Relaxed structures: Fm-3m Cs2ZrCl6(111) on P63/mmc Na3P(0001)

3 cells of Cs2ZrCl6(111) on 7 of Na3P(0001), with [11-2] along [5-4-10]; the film is strained by +2.6% and +2.6% in the plane and −1.1% along its normal. The learned potential PET-MAD placed the film on the substrate, for up to three pairs of terminations. DFT then relaxed up to 6 Å on each side of the interface, with the rest of the substrate held and the rest of the film rigid, and the same atoms of each slab alone.

The interface (72 Cl, 24 Cs, 126 Na, 42 P and 12 Zr atoms), relaxed in r2SCAN+rVV10:
276
Lattice="-2.4495 12.7281 0 -9.7981 -8.4854 0 0 0 61.44" pbc="T T F"
Na -9.797 -2.825 6.84
Na -4.898 -2.825 6.84
Na -7.347 1.418 6.84
Na -2.448 1.418 6.84
Na -9.797 5.66 6.84
Na -4.898 5.66 6.84
Na -2.448 9.903 6.84
P -9.8 -5.657 8.258
Na -7.348 -4.243 8.325
P -7.35 -1.414 8.258
P -2.451 -1.414 8.258
Na -9.797 0 8.325
Na -4.899 0 8.325
Na 0.001 0 8.325
P -9.8 2.829 8.258
P -4.901 2.829 8.258
Na -7.348 4.243 8.325
Na -2.449 4.243 8.325
P -7.35 7.072 8.258
P -2.451 7.072 8.258
Na -4.899 8.486 8.325
Na -9.805 -2.831 9.772
Na -4.906 -2.831 9.772
Na -7.356 1.411 9.772
Na -2.457 1.411 9.772
Na -9.805 5.654 9.772
Na -4.906 5.654 9.772
Na -2.457 9.897 9.772
Na -9.81 -5.657 11.161
Na -7.36 -1.414 11.161
Na -2.461 -1.414 11.161
Na -9.81 2.828 11.161
Na -4.911 2.828 11.161
Na -7.36 7.071 11.161
Na -2.461 7.071 11.161
Na -7.349 -4.243 12.635
P -9.798 -2.828 12.635
P -4.899 -2.828 12.635
Na -9.798 0 12.635
Na -4.899 0 12.635
Na 0 0 12.635
P -7.349 1.414 12.635
P -2.45 1.414 12.635
Na -7.349 4.243 12.635
Na -2.45 4.243 12.635
P -9.798 5.657 12.635
P -4.899 5.657 12.635
Na -4.899 8.485 12.635
P -2.45 9.9 12.635
Na -9.798 -5.657 14.106
Na -7.349 -1.414 14.106
Na -2.45 -1.414 14.106
Na -9.798 2.828 14.106
Na -4.899 2.829 14.106
Na -7.349 7.071 14.106
Na -2.45 7.071 14.106
Na -9.798 -2.828 15.531
Na -4.899 -2.828 15.531
Na -7.349 1.414 15.531
Na -2.45 1.414 15.531
Na -9.798 5.657 15.531
Na -4.899 5.657 15.531
Na -2.45 9.9 15.531
P -9.798 -5.657 17.002
Na -7.349 -4.243 17.002
P -7.349 -1.414 17.002
P -2.45 -1.414 17.002
Na -9.798 0 17.002
Na -4.899 0 17.002
Na 0 0 17.002
P -9.798 2.828 17.002
P -4.899 2.829 17.002
Na -7.349 4.243 17.002
Na -2.45 4.243 17.002
P -7.349 7.071 17.002
P -2.45 7.071 17.002
Na -4.899 8.485 17.002
Na -9.798 -2.828 18.473
Na -4.899 -2.828 18.473
Na -7.349 1.414 18.473
Na -2.45 1.414 18.473
Na -9.798 5.657 18.473
Na -4.899 5.657 18.473
Na -2.45 9.9 18.473
Na -9.798 -5.657 19.898
Na -7.349 -1.414 19.898
Na -2.45 -1.414 19.898
Na -9.798 2.828 19.898
Na -4.899 2.829 19.898
Na -7.349 7.071 19.898
Na -2.45 7.071 19.898
Na -7.349 -4.243 21.37
P -9.798 -2.828 21.37
P -4.899 -2.828 21.37
Na -9.798 0 21.37
Na -4.899 0 21.37
Na 0 0 21.37
P -7.349 1.414 21.37
P -2.45 1.414 21.37
Na -7.349 4.243 21.37
Na -2.45 4.243 21.37
P -9.798 5.657 21.37
P -4.899 5.657 21.37
Na -4.899 8.485 21.37
P -2.45 9.9 21.37
Na -9.798 -5.657 22.84
Na -7.349 -1.414 22.84
Na -2.45 -1.414 22.84
Na -9.798 2.828 22.84
Na -4.899 2.829 22.84
Na -7.349 7.071 22.84
Na -2.45 7.071 22.84
Na -9.798 -2.828 24.266
Na -4.899 -2.828 24.266
Na -7.349 1.414 24.266
Na -2.45 1.414 24.266
Na -9.798 5.657 24.266
Na -4.899 5.657 24.266
Na -2.45 9.9 24.266
P -9.798 -5.657 25.737
Na -7.349 -4.243 25.737
P -7.349 -1.414 25.737
P -2.45 -1.414 25.737
Na -9.798 0 25.737
Na -4.899 0 25.737
Na 0 0 25.737
P -9.798 2.828 25.737
P -4.899 2.829 25.737
Na -7.349 4.243 25.737
Na -2.45 4.243 25.737
P -7.349 7.071 25.737
P -2.45 7.071 25.737
Na -4.899 8.485 25.737
Na -4.895 5.652 27.078
Na -4.838 -2.68 27.247
Na -7.494 1.378 27.247
Na -2.354 1.413 27.227
Na -9.833 5.579 27.219
Na -2.486 9.968 27.22
Na -9.687 -2.942 27.25
Na -4.872 2.555 28.574
Na -7.596 7.202 28.568
Na -2.225 7.203 28.572
Na -7.33 -1.421 28.72
Na -9.67 -5.947 28.939
Na -2.24 -1.178 28.945
Na -10.1 2.886 28.935
Na -7.268 4.218 29.356
Na -2.436 4.293 29.387
Na -4.931 8.439 29.354
P -4.875 5.648 29.779
P -4.92 -2.93 30.116
P -9.838 -2.744 30.12
P -7.224 1.414 30.106
P -2.444 1.574 30.207
P -9.621 5.584 30.194
P -2.574 9.793 30.185
Na -9.787 0.11 30.316
Na -7.422 -4.306 30.379
Na -4.78 -0.06 30.356
Na -12.222 4.228 31.116
Na -4.88 3.342 31.402
Na -6.859 6.835 31.378
Na -2.887 6.808 31.403
Na -7.341 -1.401 31.753
Na -8.628 3.253 31.838
Na -0.88 3.573 31.863
Na -5.064 10.114 31.862
Cl -6.403 4.314 33.721
Cl -2.893 4.89 33.688
Cl -5.139 7.637 33.701
Cl -10.075 -6.53 34.049
Cl -8.751 -2.789 34.033
Cl -5.307 -2.129 34.043
Cl -7.601 0.523 34.041
Cs -6.639 -5.698 34.118
Cs -11.196 0.128 34.094
Cs -3.873 1.188 34.081
Cl -10.202 3.524 34.073
Cl -3.881 11.343 34.053
Zr -4.799 5.613 35.195
Zr -7.217 -1.467 35.507
Zr -12.143 4.195 35.527
Cl -4.42 3.617 36.61
Cl -6.697 6.295 36.63
Cl -3.24 6.924 36.603
Cs -10.527 -4.261 36.895
Cl -6.855 -3.477 36.907
Cl -9.151 -0.786 36.898
Cl -5.67 -0.137 36.907
Cl -1.824 0.627 36.907
Cl -11.758 2.187 36.909
Cs -8.01 2.784 36.898
Cl -10.597 5.532 36.912
Cs -5.606 9.812 36.898
Cl -8.59 -4.98 39.885
Cl -10.859 -2.298 39.885
Cs -7.23 -1.465 39.864
Cl -3.51 -0.884 39.885
Cl -9.592 1.465 39.887
Cl -6.141 2.091 39.885
Cl -2.243 2.88 39.887
Cs -12.129 4.192 39.864
Cl -8.409 4.773 39.885
Cs -4.78 5.606 39.864
Cl -7.142 8.537 39.887
Cl -3.691 9.162 39.885
Zr -10.496 -4.293 41.309
Zr -8.047 2.778 41.309
Zr -5.597 9.849 41.309
Cl -10.137 -6.287 42.733
Cl -8.948 -2.986 42.732
Cl -5.055 -2.193 42.733
Cl -7.688 0.784 42.733
Cl -9.954 3.464 42.733
Cl -6.498 4.085 42.732
Cl -2.605 4.878 42.733
Cl -5.238 7.856 42.733
Cl -4.048 11.156 42.732
Cs -11.313 -0.051 42.754
Cs -3.965 1.363 42.754
Cs -8.864 7.02 42.754
Cs -10.496 -4.293 45.756
Cl -6.776 -3.712 45.776
Cl -9.407 -0.737 45.776
Cl -5.509 0.051 45.779
Cl -2.058 0.677 45.776
Cl -11.675 1.945 45.776
Cs -8.046 2.778 45.756
Cl -4.327 3.359 45.776
Cl -10.409 5.708 45.779
Cl -6.957 6.334 45.776
Cl -3.06 7.122 45.779
Cs -5.597 9.849 45.756
Zr -11.313 -0.05 47.201
Zr -3.964 1.364 47.201
Zr -8.863 7.021 47.201
Cl -8.321 -5.021 48.625
Cl -10.954 -2.044 48.624
Cs -7.231 -1.465 48.645
Cl -3.605 -0.63 48.624
Cl -9.764 1.257 48.624
Cl -5.872 2.05 48.625
Cl -2.416 2.671 48.624
Cs -12.13 4.192 48.645
Cl -8.504 5.027 48.624
Cs -4.781 5.606 48.645
Cl -7.315 8.328 48.624
Cl -3.422 9.121 48.625
Cl -10.047 -6.56 51.712
Cl -8.749 -2.771 51.715
Cl -5.332 -2.131 51.716
Cs -11.314 -0.047 51.662
Cl -7.598 0.511 51.712
Cs -3.966 1.367 51.662
Cl -10.231 3.526 51.716
Cl -6.299 4.3 51.715
Cl -2.882 4.94 51.716
Cs -8.865 7.024 51.662
Cl -5.148 7.582 51.712
Cl -3.849 11.371 51.715
Zr -7.228 -1.461 53.18
Zr -12.127 4.196 53.18
Zr -4.778 5.61 53.18
Cs -10.502 -4.293 54.422
Cs -8.053 2.778 54.422
Cs -5.603 9.849 54.422
Cl -6.852 -3.469 54.563
Cl -9.157 -0.782 54.557
Cl -5.673 -0.131 54.556
Cl -1.808 0.633 54.557
Cl -11.751 2.188 54.563
Cl -4.402 3.602 54.563
Cl -10.572 5.526 54.556
Cl -6.707 6.289 54.557
Cl -3.223 6.94 54.556

The strained slab of Fm-3m Cs2ZrCl6(111) alone (72 Cl, 24 Cs and 12 Zr atoms), relaxed in r2SCAN+rVV10:
108
Lattice="-2.4495 12.7281 0 -9.7981 -8.4854 0 0 0 34.56" pbc="T T F"
Cl -10.061 -6.522 7.008
Cl -8.772 -2.8 7.007
Cl -5.287 -2.137 6.999
Cl -7.604 0.552 7.012
Cl -10.185 3.524 6.999
Cl -6.32 4.269 7.002
Cl -2.835 4.937 6.999
Cl -5.156 7.622 7.008
Cl -3.871 11.337 7.008
Cs -11.291 -0.051 7.138
Cs -3.948 1.364 7.135
Cs -8.848 7.022 7.132
Zr -7.216 -1.464 8.379
Zr -12.118 4.193 8.378
Zr -4.768 5.606 8.376
Cl -6.838 -3.448 9.841
Cl -9.116 -0.804 9.849
Cl -5.686 -0.155 9.844
Cl -1.771 0.607 9.849
Cl -11.733 2.212 9.842
Cl -4.389 3.624 9.839
Cl -10.591 5.509 9.841
Cl -6.671 6.264 9.845
Cl -3.242 6.919 9.844
Cs -10.479 -4.296 9.881
Cs -8.034 2.783 9.88
Cs -5.579 9.844 9.881
Cl -8.573 -4.999 12.909
Cl -10.841 -2.317 12.909
Cs -7.212 -1.484 12.888
Cl -3.492 -0.903 12.909
Cl -9.574 1.447 12.911
Cl -6.123 2.072 12.909
Cl -2.226 2.861 12.911
Cs -12.111 4.173 12.888
Cl -8.391 4.754 12.909
Cs -4.762 5.587 12.888
Cl -7.125 8.518 12.911
Cl -3.674 9.143 12.909
Zr -10.479 -4.312 14.333
Zr -8.029 2.759 14.333
Zr -5.58 9.83 14.333
Cl -10.119 -6.306 15.757
Cl -8.93 -3.005 15.756
Cl -5.037 -2.212 15.757
Cs -11.295 -0.07 15.778
Cl -7.67 0.765 15.757
Cs -3.947 1.344 15.778
Cl -9.936 3.445 15.757
Cl -6.48 4.066 15.756
Cl -2.588 4.859 15.757
Cs -8.846 7.001 15.778
Cl -5.22 7.837 15.757
Cl -4.031 11.137 15.756
Cs -10.478 -4.312 18.78
Cl -6.758 -3.731 18.8
Cl -9.389 -0.756 18.8
Cl -5.492 0.032 18.802
Cl -2.041 0.658 18.8
Cl -11.657 1.926 18.8
Cs -8.028 2.759 18.78
Cl -4.309 3.34 18.8
Cl -10.391 5.689 18.802
Cl -6.94 6.315 18.8
Cl -3.042 7.104 18.802
Cs -5.579 9.83 18.78
Zr -11.295 -0.069 20.224
Zr -3.947 1.345 20.224
Zr -8.846 7.002 20.224
Cl -8.303 -5.04 21.648
Cl -10.936 -2.063 21.648
Cl -3.587 -0.649 21.648
Cl -9.746 1.238 21.647
Cl -5.854 2.031 21.648
Cl -2.398 2.652 21.647
Cl -8.486 5.008 21.648
Cl -7.297 8.309 21.647
Cl -3.404 9.102 21.648
Cs -7.213 -1.484 21.669
Cs -12.112 4.173 21.669
Cs -4.763 5.587 21.669
Cl -10.029 -6.579 24.736
Cl -8.731 -2.79 24.739
Cl -5.314 -2.15 24.74
Cs -11.296 -0.066 24.686
Cl -7.58 0.492 24.736
Cs -3.948 1.348 24.686
Cl -10.213 3.507 24.74
Cl -6.281 4.281 24.739
Cl -2.864 4.921 24.74
Cs -8.847 7.005 24.686
Cl -5.13 7.563 24.736
Cl -3.832 11.352 24.739
Zr -7.21 -1.48 26.204
Zr -12.109 4.176 26.204
Zr -4.76 5.591 26.204
Cs -10.485 -4.312 27.446
Cs -8.035 2.759 27.446
Cs -5.585 9.83 27.446
Cl -6.834 -3.488 27.587
Cl -9.139 -0.801 27.58
Cl -5.655 -0.15 27.58
Cl -1.791 0.614 27.58
Cl -11.733 2.169 27.587
Cl -4.385 3.583 27.587
Cl -10.554 5.507 27.58
Cl -6.69 6.27 27.58
Cl -3.205 6.921 27.58
